Relaxed surfaces of SScAs (P3m1)

Miller indices refer to the conventional cell with roughly a = 3.7 Å, c = 26.1 Å. A slab's termination, or an adsorbate's site, needn't be the most stable one. Unless it was free, the lattice is the bulk crystal's, which may come from another functional.

A (0001) slab (5 As, 5 S and 5 Sc atoms), relaxed in PBEsol with the first 9 atoms held:
15
Lattice="3.6635 0 0 -1.8317 3.1726 0 0 0 38.0156" pbc="T T F"
Sc 0 2.115 12.016
As 0 0 13.57
Sc 1.832 1.058 15.123
S 0 2.115 16.74
Sc 1.832 1.058 18.294
S 0 0 19.822
Sc 1.832 1.058 21.522
S 0 2.115 22.779
As 1.832 1.058 25.701
S 0 0 7.468
Sc 0 2.115 8.687
S 1.832 1.058 10.421
As 0 0 27.036
As 0 2.115 29.218
As 1.832 1.058 30.551

A (0001) slab (5 As, 5 S and 5 Sc atoms), relaxed in PBEsol with the first 8 atoms held:
15
Lattice="3.6635 0 0 -1.8317 3.1726 0 0 0 37.8875" pbc="T T F"
As 1.832 1.058 12.315
S 0 0 15.108
Sc 0 2.115 16.371
S 1.832 1.058 18.066
Sc 0 2.115 19.674
As 0 0 21.229
Sc 1.832 1.058 22.781
S 0 2.115 24.398
As 1.832 1.058 7.458
As 0 0 8.791
As 0 2.115 10.981
Sc 1.832 1.058 25.963
S 0 0 27.486
Sc 1.832 1.058 29.226
S 0 2.115 30.446
